Relaxed structures: amorphous C66Si34 at 2.610 g/cm³

A learned potential made each cell by melting and quenching, and DFT then relaxed it at 0 K.

A cell of the glass, at a fixed density (C66Si34), relaxed in r2SCAN+rVV10:
100
Lattice="10.3598 0 0 0 10.3598 0 0 0 10.3598" pbc="T T T"
Si 10.164 2.805 0.028
C 3.052 6.487 0.112
C 3.137 10.184 0.151
Si 2.198 4.831 0.341
C 5.785 7.741 0.27
Si 4.35 2.637 0.516
C 5.528 0.384 0.569
Si 6.946 3.677 0.614
Si 9.32 5.852 0.585
Si 1.72 7.805 0.585
Si 4.831 6.141 0.661
C 4.11 0.722 0.893
C 2.443 9.417 1.061
C 8.087 4.814 1.342
C 6.56 0.667 1.415
C 7.827 10.229 1.371
C 3.023 3.663 1.493
C 0.441 2.064 1.61
C 5.742 2.856 1.811
Si 6.79 8.528 1.768
C 9.837 6.939 2.03
C 0.834 7.235 2.162
C 6.152 1.608 2.445
C 5.179 5.814 2.417
Si 3.382 10.231 2.446
Si 1.949 2.484 2.456
C 8.61 0.075 2.609
Si 10.278 0.693 2.627
Si 4.535 4.056 2.603
Si 7.098 5.456 2.65
C 7.52 7.237 2.962
C 8.992 7.224 3.126
C 1.386 7.379 3.456
C 5.889 8.921 3.484
C 4.63 6.404 3.564
C 4.339 9.075 3.568
C 2.346 0.969 3.703
C 5.894 1.148 3.684
Si 3.185 7.567 3.856
C 8.056 10.343 3.865
C 1.005 0.349 3.978
C 6.547 10.215 4.129
C 6.615 7.639 4.202
C 4.211 3.677 4.298
C 9.51 7.449 4.414
C 0.533 7.356 4.623
C 5.551 6.485 4.719
Si 4.753 2.004 4.846
Si 6.692 4.911 4.911
C 3.166 0.931 5.021
C 8.766 10.241 5.107
C 3.534 4.385 5.348
Si 3.832 9.522 5.353
Si 8.022 7.535 5.545
Si 0.168 0.128 5.613
C 6.512 9.935 5.612
C 3.065 7.797 5.713
Si 4.142 6.231 5.966
Si 6.402 2.955 6.15
C 7.931 5.765 6.125
C 7.838 9.794 6.05
C 2.815 3.65 6.291
Si 1.339 7.661 6.329
C 5.384 9.499 6.316
Si 2.453 1.833 6.495
C 8.094 2.43 6.624
Si 9.786 2.862 6.678
C 8.973 5.246 6.672
C 0.6 1.524 6.863
C 0.38 9.166 7.043
C 10.05 4.596 7.139
C 8.094 8.784 7.083
C 5.518 8.816 7.518
C 9.447 8.632 7.644
C 4.212 5.715 7.723
C 3.43 1.176 7.854
C 5.915 3.291 7.92
Si 2.997 4.307 7.997
C 6.942 8.723 8.096
C 1.475 6.974 8.152
Si 7.562 2.633 8.3
Si 0.867 5.199 8.434
C 1.198 9.46 8.39
Si 5.731 5.06 8.542
C 4.391 8.526 8.503
Si 4.322 2.517 8.629
Si 3.302 6.961 8.631
Si 3.029 10.015 8.646
Si 0.332 0.893 8.765
C 9.7 7.925 8.865
Si 7.068 7.077 9.088
C 0.836 8.074 9.131
C 7 9.938 9.054
C 8.836 7.046 9.556
C 5.163 8.683 9.75
C 5.871 9.944 9.807
Si 8.425 0.499 9.93
C 8.231 2.472 9.986
C 0.39 4.699 10.223
C 5.454 4.621 10.25

A cell of the glass, at a fixed density (C66Si34), relaxed in r2SCAN+rVV10:
100
Lattice="10.3598 0 0 0 10.3598 0 0 0 10.3598" pbc="T T T"
Si 0.645 4.537 0.194
C 3.741 3.313 0.301
C 0.357 0.943 0.424
C 8.276 2.605 0.512
C 9.366 9.273 0.529
C 5.882 8.768 0.607
C 2.53 2.424 0.658
C 6.148 1.156 0.845
C 7.104 8.215 0.841
Si 5.557 5.455 0.925
C 9.623 5.612 0.877
Si 2.819 6.709 1.067
C 7.36 1.872 1.293
C 4.32 4.047 1.305
C 1.289 0.43 1.435
C 2.623 1.036 1.389
C 4.732 8.317 1.425
Si 9.998 2.416 1.502
C 1.529 3.343 1.468
C 4.562 6.884 1.547
C 3.772 0.296 1.638
Si 7.89 5.162 1.635
C 5.128 0.98 1.792
C 9.873 9.132 1.878
C 3.73 9.186 1.922
C 0.704 9.851 2.323
Si 10.202 6.564 2.407
C 1.7 6.766 2.482
Si 7.518 7.333 2.498
C 2.304 3.883 2.622
C 3.7 4.055 2.597
C 7.721 1.771 2.655
C 9.279 8.158 2.843
C 5.505 1.127 3.154
C 9.001 2.301 3.2
Si 2.559 8.273 3.181
C 6.885 1.089 3.505
Si 8.664 4.243 3.575
Si 1.645 5.228 3.632
C 1.242 9.506 3.719
C 4.533 4.453 3.754
C 10.151 5.295 3.753
Si 5.934 5.81 4.009
C 4.685 0.936 4.264
C 9.5 1.433 4.325
C 7.414 0.182 4.477
Si 9.913 8.956 4.471
C 8.858 0.186 4.601
C 3.376 1.532 4.639
C 7.37 4.754 4.778
C 4.416 3.769 4.934
Si 2.258 0.137 5.068
C 3.332 2.794 5.133
C 6.461 9.725 5.136
C 5.118 10.26 5.111
Si 3.7 7.926 5.189
Si 0.099 5.966 5.446
C 1.9 5.343 5.456
C 5.294 6.882 5.467
C 3.949 9.656 5.743
Si 0.068 2.012 5.83
C 9.915 7.779 5.868
Si 1.781 3.53 6.007
Si 6.718 8.087 6.05
C 7.206 4.44 6.108
C 1.097 0.55 6.455
Si 5.412 4.183 6.485
C 4.843 6.018 6.706
C 8.529 7.609 6.664
Si 2.998 5.996 6.816
C 2.55 7.778 6.864
C 8.087 4.349 7.288
Si 9.187 5.882 7.26
Si 0.739 8.15 7.255
Si 3.639 9.21 7.519
C 0.515 9.974 7.559
C 5.115 2.964 7.805
C 1.642 3.887 7.907
C 6.343 8.307 7.85
Si 2.126 0.488 8.036
Si 9.198 2.782 8.001
C 2.643 4.897 8.295
Si 5.394 6.818 8.349
Si 8.036 8.732 8.313
Si 9.314 0.301 8.377
C 0.17 6.839 8.561
C 5.092 8.797 8.592
Si 6.346 2.04 8.709
C 0.563 3.44 8.835
Si 4.274 4.013 9.015
Si 7.414 4.759 9.017
C 5.644 5.359 9.438
Si 1.746 6.15 9.405
C 7.92 2.959 9.511
Si 1.424 1.941 9.581
C 5.948 0.598 9.848
Si 9.094 6.63 9.796
C 5.568 9.623 9.779
C 9.744 0.042 10.202
C 8.331 8.321 10.276

A cell of the glass, at a fixed density (C66Si34), relaxed in r2SCAN+rVV10:
100
Lattice="10.3598 0 0 0 10.3598 0 0 0 10.3598" pbc="T T T"
C 9.421 1.239 0.074
Si 9.844 3.212 0.134
C 7.035 4.655 0.192
C 5.398 9.45 0.4
Si 2.156 8.761 0.451
C 6.461 1.328 0.574
C 1.441 2.566 0.568
C 2.702 3.353 0.714
Si 2.807 6.18 0.659
C 5.758 4.315 0.829
C 6.518 10.27 0.84
C 8.15 5.38 0.852
C 1.287 7.241 1.069
Si 8.213 8.008 1.266
C 9.055 4.289 1.532
Si 5.841 2.591 1.703
C 7.354 6.444 1.731
Si 3.993 9.683 1.652
Si 9.052 0.476 1.841
C 7.53 9.703 1.755
Si 5.561 5.692 2.129
C 3.686 5.876 2.217
C 9.813 8.132 2.187
Si 0.749 2.238 2.411
C 0.51 7.048 2.405
C 10.208 9.428 2.41
Si 3.072 4.109 2.483
Si 10.343 5.117 2.701
Si 4.019 1.283 2.866
C 9.338 1.908 3.024
Si 8.347 3.445 3.146
C 4.972 8.911 3.072
C 1.352 3.828 3.156
C 0.989 9.749 3.253
C 6.598 2.807 3.395
C 1.277 0.799 3.528
Si 7.675 6.274 3.52
Si 6.766 9.396 3.509
Si 3.081 6.847 3.723
C 1.24 7.335 3.798
C 6.037 5.518 3.948
C 9.01 5.111 3.988
C 4.443 8.041 3.951
C 2.546 1.153 4.234
Si 6.008 1.193 4.198
C 1.43 8.796 4.152
C 3.785 3.944 4.446
C 7.407 7.896 4.472
Si 5.591 3.874 4.58
Si 9.98 1.265 4.681
Si 2.252 3.022 4.69
Si 5.736 7.106 4.837
C 2.662 0.213 5.402
C 9.184 5.688 5.427
Si 0.552 6.428 5.413
C 1.912 9.362 5.442
Si 3.331 5.451 5.528
C 5.383 1.82 5.854
Si 8.207 7.304 6.13
C 7.572 3.06 6.245
C 1.395 3.725 6.173
C 6.084 3.071 6.343
C 1.668 5.123 6.369
Si 8.31 1.443 6.531
Si 8.918 4.22 6.513
C 3.154 0.721 6.61
C 4.244 1.632 6.646
Si 0.184 2.51 6.608
C 5.552 6.834 6.63
C 1.385 8.952 6.695
C 0.596 7.707 6.761
C 4.211 6.387 6.939
C 9.542 7.929 7.128
C 6.697 7.203 7.289
C 5.386 3.377 7.625
C 4.276 2.54 7.74
C 2.363 0.539 7.785
C 1.378 9.88 7.8
C 7.511 0.571 7.857
Si 1.547 6.339 7.863
C 3.365 6.77 7.947
C 7.685 9.745 8.613
Si 9.293 8.8 8.662
C 5.77 3.965 8.832
Si 8.817 4.69 8.758
C 2.437 1.464 8.876
C 3.431 2.475 8.854
Si 6.889 8.043 8.908
C 0.375 9.932 8.854
C 7.056 4.441 9.208
Si 3.725 7.676 9.476
Si 7.721 1.053 9.62
C 0.287 0.706 9.709
C 8.497 7.544 9.837
C 5.35 8.433 9.849
C 1.434 1.531 9.864
C 3.657 3.293 10.002
C 4.921 3.946 9.992
C 8.995 6.112 10.043
Si 0.568 6.114 10.071

A cell of the glass, at a fixed density (C66Si34), relaxed in r2SCAN+rVV10:
100
Lattice="10.3598 0 0 0 10.3598 0 0 0 10.3598" pbc="T T T"
Si 5.156 5.195 0.153
C 3.604 6.32 0.161
Si 2.234 5.128 0.256
C 1.939 8.875 0.259
C 0.631 6.134 0.395
C 0.347 1.039 0.615
C 1.138 2.254 0.694
C 8.562 5.723 0.683
Si 6.315 8.002 0.799
C 5.487 2.389 0.887
Si 3.229 10.02 1.114
C 4.928 3.643 1.168
C 9.876 5.548 1.183
C 6.245 6.18 1.3
Si 1.002 7.714 1.43
Si 7.921 1.011 1.569
C 7.535 5.549 1.616
C 4.538 8.716 1.641
C 2.525 4.041 1.738
C 6.08 1.36 1.789
C 1.826 2.737 1.76
Si 8.165 8.996 1.751
Si 3.656 7.027 1.959
C 3.912 3.571 2.186
C 10.105 8.837 2.197
Si 0.318 0.276 2.272
C 10.107 5.084 2.483
C 2.181 0.42 2.757
C 2.015 6.903 2.844
C 5.508 0.793 2.909
C 7.706 4.969 2.902
C 2.302 1.978 2.969
Si 1.52 5.017 2.977
Si 5.455 6.14 3.011
C 9.173 1.17 3.061
C 3.771 2.549 3.081
Si 5.169 9.316 3.29
C 9.041 4.8 3.396
C 8.23 8.236 3.393
C 9.596 8.433 3.559
C 4.691 1.669 3.744
C 6.511 4.763 3.744
C 5.926 7.686 3.951
C 8.817 1.381 4.302
C 1.869 2.436 4.367
C 7.3 7.915 4.359
Si 2.357 10.117 4.545
C 1.828 3.96 4.57
Si 1.816 7.045 4.717
C 9.28 4.567 4.768
C 6.486 4.014 4.898
C 10.083 8.513 4.851
C 4.138 9.559 4.914
C 4.849 1.574 5.118
C 1.94 1.422 5.297
C 1.179 8.72 5.264
Si 3.396 4.615 5.352
Si 4.821 7.886 5.436
C 8.439 1.719 5.518
C 3.444 6.528 5.528
C 5.112 0.213 5.574
Si 0.502 4.923 5.552
Si 8.097 3.585 5.697
C 7.626 8.248 5.657
C 9.041 8.482 5.882
Si 5.134 3.278 5.992
C 6.165 10.146 6.354
C 6.377 8.629 6.472
Si 7.658 0.828 6.966
Si 2.194 1.504 7.098
C 9.523 8.936 7.09
Si 1.053 8.815 7.19
Si 3.056 6.204 7.329
Si 5.453 5.63 7.537
Si 2.363 3.812 7.59
C 8.043 3.76 7.658
Si 9.985 4.161 7.893
C 8.651 9.763 7.882
C 1.595 0.002 8.12
C 1.62 7.212 8.112
Si 5.786 7.915 8.072
C 7.581 2.271 8.233
Si 3.527 0.026 8.382
C 7.313 4.893 8.383
C 4.165 8.657 8.408
Si 5.764 2.728 8.476
Si 0.189 6.262 8.912
C 6.012 4.524 9.019
C 10.206 2.801 9.109
C 8.065 9.142 9.092
C 1.974 3.95 9.298
Si 8.236 6.378 9.297
C 9.128 10.036 9.329
Si 2.938 7.78 9.443
C 7.146 8.075 9.389
Si 8.944 1.604 9.818
C 1.004 3.001 9.809
Si 0.72 10.097 9.752
C 4.028 0.79 10.041
C 4.98 1.79 9.972

A cell of the glass, at a fixed density (C66Si34), relaxed in r2SCAN+rVV10:
100
Lattice="10.3598 0 0 0 10.3598 0 0 0 10.3598" pbc="T T T"
C 1.541 7.992 0.127
C 3.833 0.476 0.264
Si 7.255 5.506 0.294
C 9.156 5.843 0.27
C 6.729 3.627 0.375
C 0.175 1.456 0.565
C 5.204 3.662 0.629
Si 9.347 10.339 0.646
C 2.524 0.846 0.706
C 1.664 4.587 0.701
C 7.61 0.831 0.843
Si 6.486 9.681 0.858
C 2.927 4.041 0.998
C 4.696 10.205 1.232
C 9.973 5.993 1.524
C 0.711 5.08 1.702
Si 7.356 2.42 1.847
Si 0.756 7.853 1.757
C 9.801 9.076 1.87
C 4.841 3.307 1.951
C 2.109 0.798 2.074
C 0.76 1.476 2.29
C 3.465 3.51 2.268
Si 6.311 6.669 2.32
C 6.851 8.535 2.47
C 4.253 10.064 2.566
C 5.762 2.641 2.762
C 2.974 0.21 3.025
C 0.77 4.842 3.144
Si 3.866 6.971 3.051
C 1.954 7.541 3.171
Si 8.617 8.907 3.233
Si 1.001 3.037 3.443
C 2.9 3.042 3.501
Si 9.559 5.936 3.462
Si 5.498 9.122 3.697
Si 2.28 5.671 3.84
Si 7.679 1.885 4.001
C 6.799 5.799 4.038
Si 10.29 0.773 4.103
C 5.886 2.314 4.114
C 8.527 0.223 4.223
C 8.036 5.333 4.414
C 9.599 7.599 4.438
C 4.614 7.69 4.601
C 3.54 2.525 4.689
Si 1.053 8.18 4.68
Si 2.627 0.106 4.911
C 0.078 2.52 4.982
C 4.886 2.424 5.114
C 0.871 9.976 5.255
Si 5.73 6.453 5.47
Si 8.699 3.006 5.612
C 2.78 1.825 5.763
C 8.434 4.865 5.816
Si 6.298 9.299 5.89
Si 3.682 8.634 5.956
Si 8.167 0.173 6.094
Si 2.612 5.743 6.147
C 2.125 7.58 6.212
Si 8.922 7.74 6.24
Si 1.263 2.59 6.391
C 7.063 7.623 6.355
C 4.882 2.121 6.568
C 4.411 5.536 6.655
C 0.435 9.976 6.852
C 3.63 1.669 6.972
C 8.208 1.735 7.035
Si 10.101 5.138 7.028
C 9.305 9.487 7.03
C 1.583 4.425 7.119
C 4.996 9.073 7.248
C 5.905 2.625 7.489
C 10.002 6.893 7.542
Si 1.077 8.191 7.56
C 0.744 1.265 7.675
C 4.611 4.681 7.743
Si 7.509 4.837 7.697
C 5.887 3.945 7.824
C 6.945 1.714 7.995
Si 6.338 7.821 8.118
Si 9.58 2.188 8.233
C 9.138 4.06 8.16
Si 5.715 0.08 8.4
C 3.198 1.236 8.354
C 2.168 4.488 8.598
C 1.794 1.248 8.766
C 3.605 4.409 8.87
C 7.171 6.283 8.865
Si 8.699 9.306 8.963
Si 8.952 7.016 9.129
C 4.184 0.766 9.262
C 1.65 8.168 9.278
C 6.797 9.224 9.331
C 1.292 4.631 9.682
Si 7.581 2.158 9.836
Si 9.853 4.295 9.786
C 1.497 1.212 10.163
C 9.623 2.466 10.152
C 3.97 4.066 10.282

A cell of the glass, at a fixed density (C66Si34), relaxed in r2SCAN+rVV10:
100
Lattice="10.3598 0 0 0 10.3598 0 0 0 10.3598" pbc="T T T"
C 8.718 5.648 0.032
C 6.547 3.206 0.065
C 5.329 0.159 0.187
Si 2.207 8.173 0.167
Si 9.305 9.492 0.598
C 3.787 7.38 0.697
Si 4.215 5.514 0.897
Si 2.033 0.389 1.026
Si 5.568 1.891 0.975
Si 7.419 4.641 1.017
Si 6.39 7.369 1.07
C 1.942 2.286 1.172
C 4.741 8.229 1.191
Si 9.737 6.562 1.301
C 6.004 5.635 1.544
C 4.794 9.748 1.495
Si 9.333 2.667 1.667
C 0.406 10.004 1.676
Si 3.666 2.64 1.856
C 3.466 10.299 2.091
C 0.788 2.647 2.168
Si 0.954 8.214 2.171
Si 8.018 8.397 2.302
C 3.747 4.436 2.411
C 8.534 4.228 2.539
C 9.617 5.38 2.703
C 5.744 9.916 2.784
C 7.176 9.93 2.907
Si 0.173 0.91 3.039
Si 0.872 4.371 3.02
Si 5.304 5.093 3.229
Si 8.179 1.043 3.483
C 2.713 4.852 3.451
C 3.548 10.265 3.493
C 3.129 6.287 3.91
C 4.445 6.592 3.912
Si 8.933 6.779 3.916
C 4.899 9.961 3.887
C 1.096 7.694 4.056
C 1.189 0.357 4.432
C 2.564 0.092 4.513
Si 8.125 4.061 4.494
C 0.547 3.852 4.697
C 2.179 7.088 4.669
C 5.487 3.895 4.768
C 2.933 4.014 4.757
C 10.294 7.568 4.878
C 9.707 3.471 5.179
C 8.012 5.872 5.24
C 5.217 9.638 5.27
C 6.633 3.352 5.357
C 1.768 3.652 5.429
C 4.178 3.675 5.36
Si 4.873 7.608 5.375
C 0.598 0.245 5.723
Si 9.063 0.536 5.791
C 2.885 10.284 5.912
C 2.329 6.99 6.119
Si 6.994 9.435 6.103
Si 6.846 6.984 6.179
C 10.318 7.201 6.215
C 4.231 10.064 6.293
C 3.652 6.973 6.646
C 1.651 0.003 6.668
C 1.678 3.037 6.693
C 4.137 3.13 6.713
C 6.615 2.868 6.758
Si 10.107 3.086 6.891
C 1.169 7.074 6.933
Si 9.046 6.07 6.954
C 8.941 1.657 7.294
C 2.886 2.732 7.341
C 5.372 3.061 7.443
C 7.663 2.342 7.621
C 4.792 10.155 7.613
C 6.145 9.874 7.729
C 9.439 4.516 7.763
C 4.069 6.434 7.882
Si 5.922 6.436 8.293
C 1.174 6.778 8.345
Si 1.547 0.448 8.454
C 2.82 1.928 8.615
C 3.293 5.561 8.693
C 1.893 5.602 8.816
Si 9.727 1.058 8.947
Si 5.542 4.045 9.044
Si 8.466 7.038 9.133
Si 3.981 0.414 9.187
C 0.725 7.637 9.408
Si 7.705 2.135 9.531
Si 9.803 4.381 9.512
Si 6.699 9.614 9.452
C 1.25 4.631 9.598
C 6.753 7.674 9.574
C 3.886 4.575 9.669
C 9.848 8.191 9.687
C 8.245 0.243 9.842
C 2.455 9.89 9.795
Si 2.446 3.258 9.938
C 9.408 2.626 10.091
